Relaxed structures: P-6m2 TaN(10-10) on I-43d Y2C3(100)

8 cells of TaN(10-10) on 1 of Y2C3(100), with [1-21-3] along [001]; the film is strained by +0.9% and −0.8% in the plane and +0.2% along its normal. The learned potential PET-MAD placed the film on the substrate, for up to three pairs of terminations. DFT then relaxed up to 6 Å on each side of the interface, with the rest of the substrate held and the rest of the film rigid, and the same atoms of each slab alone.

The interface (36 C, 40 N, 40 Ta and 24 Y atoms), relaxed in r2SCAN+rVV10:
140
Lattice="8.2206 0 0 0 8.2206 0 0 0 38.4" pbc="T T F"
C 6.581 1.657 6.893
C 5.761 6.549 6.9
C 7.739 2.022 7.235
C 4.598 6.191 7.239
C 2.058 8.212 7.278
Y 4.532 0.466 7.453
Y 7.81 7.745 7.451
C 2.07 0.006 8.575
Y 1.525 2.493 8.617
Y 2.592 5.739 8.626
C 3.798 3.622 8.853
C 0.327 4.603 8.858
C 4.071 2.39 9.204
C 0.041 5.832 9.211
C 6.172 8.219 9.378
Y 6.571 2.431 9.484
Y 5.764 5.786 9.489
C 6.162 0 10.721
Y 3.689 0.425 10.693
Y 0.424 7.795 10.695
C 0.328 2.084 10.826
C 3.777 6.13 10.854
C 1.649 2.013 11.085
C 2.455 6.271 11.084
C 6.17 4.107 11.427
Y 3.683 3.689 11.495
Y 0.426 4.521 11.493
Y 6.578 1.642 12.718
Y 5.753 6.578 12.718
C 6.165 4.11 12.77
C 4.11 0.361 13.131
C 4.11 1.694 13.131
C 0 6.527 13.131
C 0 7.86 13.131
Y 1.659 1.677 13.514
C 2.077 4.114 13.498
Y 2.463 6.566 13.551
Y 4.516 3.677 14.694
Y 7.915 4.52 14.787
C 2.087 4.088 14.876
C 4.549 6.089 14.962
C 6.471 1.864 15.218
C 7.799 2.107 15.294
C 5.786 6.394 15.315
Y 4.519 0.423 15.497
Y 7.797 7.826 15.588
C 2.079 8.027 15.656
Y 1.619 2.421 16.656
Y 2.782 5.704 16.731
C 2.43 0.067 16.965
C 3.941 3.141 17.41
C 0.363 5.582 17.375
C 4.703 4.195 17.499
C 8.072 4.376 17.48
C 5.793 0.166 17.644
Y 6.621 2.506 17.685
C 7.032 0.066 18.061
Y 6.187 5.951 18.24
Y 3.764 0.962 18.688
Y 0.896 7.588 18.721
N 6.62 6.253 20.649
N 4.549 0.116 20.726
N 2.575 2.118 20.699
N 6.622 2.172 20.685
N 2.461 6.307 20.705
N 0.477 0.086 20.798
N 0.471 4.217 20.783
N 4.587 4.233 20.757
Ta 6.629 0.108 21.396
Ta 0.471 2.174 21.393
Ta 2.522 4.209 21.389
Ta 6.632 4.205 21.416
Ta 4.555 6.262 21.414
Ta 2.515 0.1 21.517
Ta 4.59 2.188 21.483
Ta 0.465 6.222 21.498
N 7.651 1.134 23.126
N 1.498 3.18 23.13
N 3.544 5.245 23.132
N 5.607 7.3 23.119
N 3.554 1.139 23.167
N 5.609 3.191 23.151
N 7.647 5.238 23.154
N 1.486 7.289 23.177
Ta 1.486 1.138 23.996
Ta 5.609 1.13 23.989
Ta 3.545 3.194 23.991
Ta 7.66 3.185 23.982
Ta 1.494 5.235 23.994
Ta 5.599 5.246 23.983
Ta 3.552 7.293 23.997
Ta 7.649 7.302 23.99
N 0.465 0.105 25.687
N 4.575 0.105 25.687
N 2.52 2.16 25.687
N 6.63 2.16 25.687
N 0.465 4.215 25.687
N 4.575 4.215 25.687
N 2.52 6.27 25.687
N 6.63 6.27 25.687
Ta 2.518 0.105 26.536
Ta 6.629 0.105 26.536
Ta 0.463 2.16 26.536
Ta 4.574 2.16 26.536
Ta 2.518 4.216 26.536
Ta 6.629 4.216 26.536
Ta 0.463 6.271 26.536
Ta 4.574 6.271 26.536
N 3.543 1.134 28.219
N 7.653 1.134 28.219
N 1.488 3.189 28.219
N 5.598 3.189 28.219
N 3.543 5.244 28.219
N 7.653 5.244 28.219
N 1.488 7.299 28.219
N 5.598 7.299 28.219
Ta 1.489 1.135 29.072
Ta 5.6 1.135 29.072
Ta 3.545 3.19 29.072
Ta 7.655 3.19 29.072
Ta 1.489 5.245 29.072
Ta 5.6 5.245 29.072
Ta 3.545 7.3 29.072
Ta 7.655 7.3 29.072
N 0.46 0.109 30.755
N 4.57 0.109 30.755
N 2.515 2.164 30.755
N 6.625 2.164 30.755
N 0.46 4.219 30.755
N 4.57 4.219 30.755
N 2.515 6.274 30.755
N 6.625 6.274 30.755
Ta 2.517 0.111 31.589
Ta 6.628 0.111 31.589
Ta 0.462 2.167 31.589
Ta 4.572 2.167 31.589
Ta 2.517 4.222 31.589
Ta 6.628 4.222 31.589
Ta 0.462 6.277 31.589
Ta 4.572 6.277 31.589

The strained slab of P-6m2 TaN(10-10) alone (40 N and 40 Ta atoms), relaxed in r2SCAN+rVV10:
80
Lattice="8.2206 0 0 0 8.2206 0 0 0 24" pbc="T T F"
N 0.512 0.145 6.615
N 4.622 0.145 6.615
N 2.567 2.2 6.616
N 6.677 2.2 6.616
N 0.512 4.255 6.616
N 4.622 4.255 6.616
N 2.567 6.31 6.615
N 6.677 6.31 6.615
Ta 2.567 0.145 7.21
Ta 6.678 0.145 7.21
Ta 0.512 2.2 7.21
Ta 4.622 2.2 7.21
Ta 2.567 4.256 7.21
Ta 6.678 4.256 7.21
Ta 0.512 6.311 7.21
Ta 4.622 6.311 7.21
N 3.594 1.172 8.975
N 7.704 1.172 8.975
N 1.539 3.227 8.975
N 5.649 3.227 8.975
N 3.594 5.282 8.975
N 7.704 5.282 8.975
N 1.539 7.338 8.975
N 5.649 7.338 8.975
Ta 1.539 1.172 9.804
Ta 5.649 1.172 9.804
Ta 3.594 3.227 9.804
Ta 7.704 3.227 9.804
Ta 1.539 5.282 9.804
Ta 5.649 5.282 9.804
Ta 3.594 7.338 9.804
Ta 7.704 7.338 9.804
N 0.511 0.145 11.504
N 4.622 0.145 11.504
N 2.566 2.2 11.504
N 6.677 2.2 11.504
N 0.511 4.255 11.504
N 4.622 4.255 11.504
N 2.566 6.31 11.504
N 6.677 6.31 11.504
Ta 2.565 0.145 12.352
Ta 6.675 0.145 12.352
Ta 0.51 2.2 12.352
Ta 4.62 2.2 12.352
Ta 2.565 4.256 12.352
Ta 6.675 4.256 12.352
Ta 0.51 6.311 12.352
Ta 4.62 6.311 12.352
N 3.589 1.174 14.036
N 7.699 1.174 14.036
N 1.534 3.229 14.036
N 5.644 3.229 14.036
N 3.589 5.284 14.036
N 7.699 5.284 14.036
N 1.534 7.339 14.036
N 5.644 7.339 14.036
Ta 1.536 1.175 14.888
Ta 5.646 1.175 14.888
Ta 3.591 3.23 14.888
Ta 7.701 3.23 14.888
Ta 1.536 5.285 14.888
Ta 5.646 5.285 14.888
Ta 3.591 7.34 14.888
Ta 7.701 7.34 14.888
N 0.506 0.149 16.572
N 4.617 0.149 16.572
N 2.562 2.204 16.572
N 6.672 2.204 16.572
N 0.506 4.259 16.572
N 4.617 4.259 16.572
N 2.562 6.314 16.572
N 6.672 6.314 16.572
Ta 2.564 0.151 17.406
Ta 6.674 0.151 17.406
Ta 0.508 2.207 17.406
Ta 4.619 2.207 17.406
Ta 2.564 4.262 17.406
Ta 6.674 4.262 17.406
Ta 0.508 6.317 17.406
Ta 4.619 6.317 17.406

The interface (36 C, 40 N, 40 Ta and 24 Y atoms), relaxed in r2SCAN+rVV10:
140
Lattice="8.2206 0 0 0 8.2206 0 0 0 38.4" pbc="T T F"
C 6.604 1.637 6.88
C 7.754 2.011 7.252
C 2.134 8.033 7.303
Y 4.481 0.628 7.477
Y 7.898 7.802 7.553
C 1.969 0.031 8.591
Y 1.537 2.527 8.652
Y 2.501 5.798 8.741
C 3.807 3.763 8.83
C 0.306 4.609 8.883
C 4.079 2.503 9.143
C 8.166 5.856 9.097
C 5.821 8.176 9.243
Y 6.561 2.359 9.496
Y 5.7 5.741 9.581
C 6.178 8.147 10.565
Y 3.692 0.452 10.672
Y 0.46 7.822 10.729
C 0.32 2.101 10.881
C 3.724 6.129 10.978
C 1.655 2.048 11.091
C 2.398 6.357 11.093
C 6.151 4.168 11.414
Y 3.68 3.676 11.496
Y 0.388 4.523 11.49
Y 6.578 1.642 12.709
Y 5.753 6.578 12.709
C 6.165 4.11 12.761
C 4.11 0.361 13.122
C 4.11 1.694 13.122
C 0 6.527 13.122
C 0 7.86 13.122
Y 1.642 1.642 13.535
C 2.055 4.11 13.483
Y 2.468 6.578 13.535
Y 7.862 4.514 14.714
Y 4.487 3.733 14.756
C 2.074 4.126 14.848
C 7.864 2.101 15.12
C 5.83 6.374 15.187
C 6.574 1.886 15.263
C 4.507 6.134 15.289
Y 7.785 7.765 15.523
C 2.056 8.177 15.52
Y 4.548 0.451 15.556
Y 2.494 5.77 16.673
Y 1.617 2.41 16.809
C 2.107 8.198 16.868
C 0.021 5.808 17.145
C 4.104 2.544 17.168
C 7.893 4.561 17.323
C 4.396 3.808 17.385
C 6.148 0.031 17.699
Y 5.713 5.812 17.658
Y 6.604 2.561 18.08
Y 3.712 0.516 18.608
Y 0.396 7.827 18.703
C 0.432 2.031 18.911
C 6.128 0.086 18.984
C 1.718 1.772 19.364
N 5.949 2.285 20.623
N 1.922 2.223 20.748
N 5.953 6.269 20.688
N 1.821 6.372 20.683
N 8.083 0.087 20.834
N 3.88 0.181 20.786
N 3.898 4.282 20.762
N 8.036 4.31 20.763
Ta 5.986 0.149 21.274
Ta 8.016 2.244 21.305
Ta 1.855 4.321 21.406
Ta 5.978 4.285 21.398
Ta 3.916 6.308 21.398
Ta 1.877 0.147 21.491
Ta 3.957 2.264 21.453
Ta 8.019 6.301 21.483
N 6.992 1.198 23.089
N 0.836 3.248 23.107
N 4.951 3.245 23.127
N 2.882 5.309 23.122
N 6.99 5.3 23.146
N 4.951 7.356 23.109
N 2.896 1.204 23.152
N 0.834 7.355 23.167
Ta 0.822 1.203 23.97
Ta 4.954 1.188 23.961
Ta 7.002 3.242 23.958
Ta 2.886 3.252 23.972
Ta 0.834 5.298 23.982
Ta 4.942 5.31 23.967
Ta 2.896 7.358 23.98
Ta 6.988 7.37 23.97
N 3.916 0.166 25.667
N 8.026 0.166 25.667
N 1.861 2.221 25.667
N 5.971 2.221 25.667
N 3.916 4.276 25.667
N 8.026 4.276 25.667
N 1.861 6.332 25.667
N 5.971 6.332 25.667
Ta 1.859 0.167 26.516
Ta 5.97 0.167 26.516
Ta 3.915 2.222 26.516
Ta 8.025 2.222 26.516
Ta 1.859 4.277 26.516
Ta 5.97 4.277 26.516
Ta 3.915 6.332 26.516
Ta 8.025 6.332 26.516
N 2.884 1.195 28.199
N 6.994 1.195 28.199
N 0.829 3.251 28.199
N 4.939 3.251 28.199
N 2.884 5.306 28.199
N 6.994 5.306 28.199
N 0.829 7.361 28.199
N 4.939 7.361 28.199
Ta 0.83 1.196 29.052
Ta 4.941 1.196 29.052
Ta 2.885 3.251 29.052
Ta 6.996 3.251 29.052
Ta 0.83 5.306 29.052
Ta 4.941 5.306 29.052
Ta 2.885 7.362 29.052
Ta 6.996 7.362 29.052
N 3.911 0.17 30.735
N 8.021 0.17 30.735
N 1.856 2.226 30.735
N 5.966 2.226 30.735
N 3.911 4.281 30.735
N 8.021 4.281 30.735
N 1.856 6.336 30.735
N 5.966 6.336 30.735
Ta 1.858 0.173 31.57
Ta 5.968 0.173 31.57
Ta 3.913 2.228 31.57
Ta 8.024 2.228 31.57
Ta 1.858 4.283 31.57
Ta 5.968 4.283 31.57
Ta 3.913 6.338 31.57
Ta 8.024 6.338 31.57

The interface (36 C, 40 N, 40 Ta and 24 Y atoms), relaxed in r2SCAN+rVV10:
140
Lattice="8.2206 0 0 0 8.2206 0 0 0 38.4" pbc="T T F"
C 2.159 0.072 7.041
Y 8.058 7.52 7.197
Y 4.555 0.436 7.444
C 2.156 8.152 8.358
Y 1.766 2.403 8.489
Y 2.536 5.712 8.542
C 4.272 2.475 8.606
C 3.942 3.758 8.617
C 0.419 4.337 8.571
C 8.18 5.581 8.651
C 6.692 0.073 8.817
Y 6.683 2.548 9.281
Y 5.734 5.907 9.352
C 6.064 0.139 10.044
Y 0.422 7.828 10.432
Y 3.635 0.373 10.53
C 0.393 2.1 10.742
C 1.728 1.899 10.842
C 3.739 6.123 10.776
C 2.384 6.237 10.87
C 6.184 4.112 11.14
Y 3.739 3.706 11.266
Y 0.423 4.541 11.255
Y 6.564 1.68 12.452
C 6.16 4.125 12.499
Y 5.752 6.553 12.521
C 4.11 0.361 12.877
C 4.11 1.694 12.877
C 0 6.527 12.877
C 0 7.86 12.877
C 2.055 4.11 13.238
Y 1.642 1.642 13.29
Y 2.468 6.578 13.29
Y 4.489 3.732 14.473
Y 7.887 4.494 14.491
C 2.065 4.108 14.604
C 4.425 6.147 14.882
C 6.544 1.824 14.982
C 7.832 2.108 15.003
C 5.712 6.378 15.041
C 2.049 0.184 15.2
Y 4.527 0.471 15.246
Y 7.746 7.739 15.325
C 2.114 8.19 16.504
Y 1.689 2.439 16.595
Y 2.499 5.782 16.613
C 0.005 5.733 16.842
C 4.196 2.461 16.852
C 4.5 3.7 17.087
C 7.863 4.513 17.089
C 6.435 8.174 17.439
Y 6.727 2.432 17.656
Y 5.724 5.724 17.955
Y 3.777 0.377 18.4
Y 0.467 7.871 18.388
C 0.551 2.033 18.697
C 3.632 6.193 18.726
C 6.145 8.207 18.695
C 1.854 1.791 19.104
C 2.322 6.437 19.077
N 6.12 2.12 20.441
N 6.192 6.095 20.428
N 2.082 2.071 20.528
N 2.019 6.168 20.498
N 4.04 0.09 20.591
N 4.077 4.079 20.559
N 0.017 4.152 20.558
N 0.03 8.143 20.576
Ta 6.151 0.01 21.041
Ta 8.182 2.084 21.081
Ta 4.13 6.145 21.103
Ta 2.045 4.117 21.227
Ta 6.159 4.104 21.199
Ta 8.175 6.136 21.246
Ta 2.044 0.007 21.263
Ta 4.133 2.099 21.258
N 3.07 1.038 22.938
N 7.172 1.03 22.868
N 1.018 3.084 22.902
N 5.136 3.086 22.924
N 3.072 5.146 22.901
N 7.174 5.139 22.922
N 1.017 7.191 22.931
N 5.136 7.191 22.866
Ta 1.004 1.036 23.747
Ta 5.14 1.02 23.745
Ta 7.186 3.076 23.742
Ta 5.124 5.15 23.744
Ta 3.082 7.192 23.749
Ta 7.171 7.206 23.742
Ta 3.068 3.091 23.766
Ta 1.019 5.138 23.762
N 4.1 0.003 25.446
N 8.21 0.003 25.446
N 2.045 2.058 25.446
N 6.155 2.058 25.446
N 4.1 4.113 25.446
N 8.21 4.113 25.446
N 2.045 6.168 25.446
N 6.155 6.168 25.446
Ta 2.043 0.003 26.295
Ta 6.154 0.003 26.295
Ta 4.098 2.059 26.295
Ta 8.209 2.059 26.295
Ta 2.043 4.114 26.295
Ta 6.154 4.114 26.295
Ta 4.098 6.169 26.295
Ta 8.209 6.169 26.295
N 3.068 1.032 27.978
N 7.178 1.032 27.978
N 1.012 3.087 27.978
N 5.123 3.087 27.978
N 3.068 5.143 27.978
N 7.178 5.143 27.978
N 1.012 7.198 27.978
N 5.123 7.198 27.978
Ta 1.014 1.033 28.831
Ta 5.124 1.033 28.831
Ta 3.069 3.088 28.831
Ta 7.179 3.088 28.831
Ta 1.014 5.143 28.831
Ta 5.124 5.143 28.831
Ta 3.069 7.199 28.831
Ta 7.179 7.199 28.831
N 4.095 0.007 30.514
N 8.205 0.007 30.514
N 2.04 2.062 30.514
N 6.15 2.062 30.514
N 4.095 4.117 30.514
N 8.205 4.117 30.514
N 2.04 6.173 30.514
N 6.15 6.173 30.514
Ta 2.042 0.01 31.348
Ta 6.152 0.01 31.348
Ta 4.097 2.065 31.348
Ta 8.207 2.065 31.348
Ta 2.042 4.12 31.348
Ta 6.152 4.12 31.348
Ta 4.097 6.175 31.348
Ta 8.207 6.175 31.348
